Relaxed point defects in Ba4Al2Te2S5 (P4/mbm)

Each is one defect in a periodic cell, named by the atoms that it adds and removes. Nearby atoms may have rearranged, and its site needn't be the most stable one. Unless it was free, the lattice is the bulk crystal's, which may come from another functional.

One S vacancy (Al12Ba24S29Te12), relaxed in r2SCAN:
77
Lattice="8.3952 -8.3952 0 0 8.3952 10.6238 -16.7905 0 10.6238" pbc="T T T"
S 5.429 -7.164 2.184
Ba 4.197 -4.198 3.107
Ba 0 0 3.107
Al -0.003 -4.2 3.56
Al -4.21 -0.012 3.565
Te 2.767 -6.981 5.316
Te -1.433 -5.631 5.298
Te 1.422 -2.776 5.308
Te -2.784 -1.431 5.316
Te -1.413 2.785 5.315
Al -0.006 -4.204 7.044
Al -4.2 -0.003 7.062
Al 4.212 0.015 7.07
Al 0.016 4.214 7.055
Ba -4.211 -4.21 7.528
Ba 4.208 -4.184 7.509
Ba -8.408 -0.013 7.528
Ba 0.013 0.011 7.509
S -2.962 -7.16 8.445
S -1.238 -2.971 8.438
S 2.971 -1.226 8.449
S -2.954 1.244 8.433
S -7.168 2.96 8.438
S 1.25 2.976 8.441
S -1.222 5.448 8.441
S -7.147 -5.402 8.488
S -9.6 -2.949 8.488
S -5.426 -1.228 8.482
Ba -9.748 -5.55 10.639
S -12.583 -4.186 10.636
Ba 1.363 -2.834 10.624
Ba 5.559 -1.35 10.629
Ba -11.227 -1.346 10.636
Ba -2.793 -1.338 10.585
S -16.779 0.009 10.636
S 0.012 0.004 10.612
Ba -13.939 1.366 10.636
Ba -5.536 1.405 10.585
Ba 2.847 1.362 10.629
Ba -9.748 2.845 10.624
Ba -1.368 2.829 10.641
S -4.194 4.21 10.612
Ba 1.358 5.556 10.619
S -4.203 -4.139 10.687
Ba -7.037 -2.839 10.655
S -8.336 -0.006 10.687
S -3.065 1.133 12.734
S -7.14 -5.416 12.808
S -1.231 -2.967 12.792
S -9.614 -2.943 12.808
S -13.821 -1.228 12.801
S -11.348 1.245 12.809
S -7.165 2.967 12.792
S 1.232 2.956 12.799
S -1.241 5.43 12.799
S -5.444 7.149 12.803
Ba -0.074 -0.005 13.733
Ba -4.202 4.123 13.733
Ba -8.42 0.062 13.795
Ba -12.53 4.173 13.795
Al -4.48 -0.282 13.922
Al -8.388 -4.191 14.192
Al -12.59 0.003 14.195
Al -8.383 4.21 14.192
Te -6.95 -2.752 15.904
Te -11.162 -1.412 15.942
Te -14.005 1.431 15.942
Te -5.635 1.379 15.905
Te -6.964 5.629 15.945
Te -11.213 6.958 15.905
Te -9.803 2.79 15.957
Al -4.202 -0.004 17.645
Al -8.377 4.216 17.704
Ba -8.355 0.023 18.149
Ba -12.569 4.238 18.149
S -11.344 1.249 19.081
S -13.816 7.172 19.086
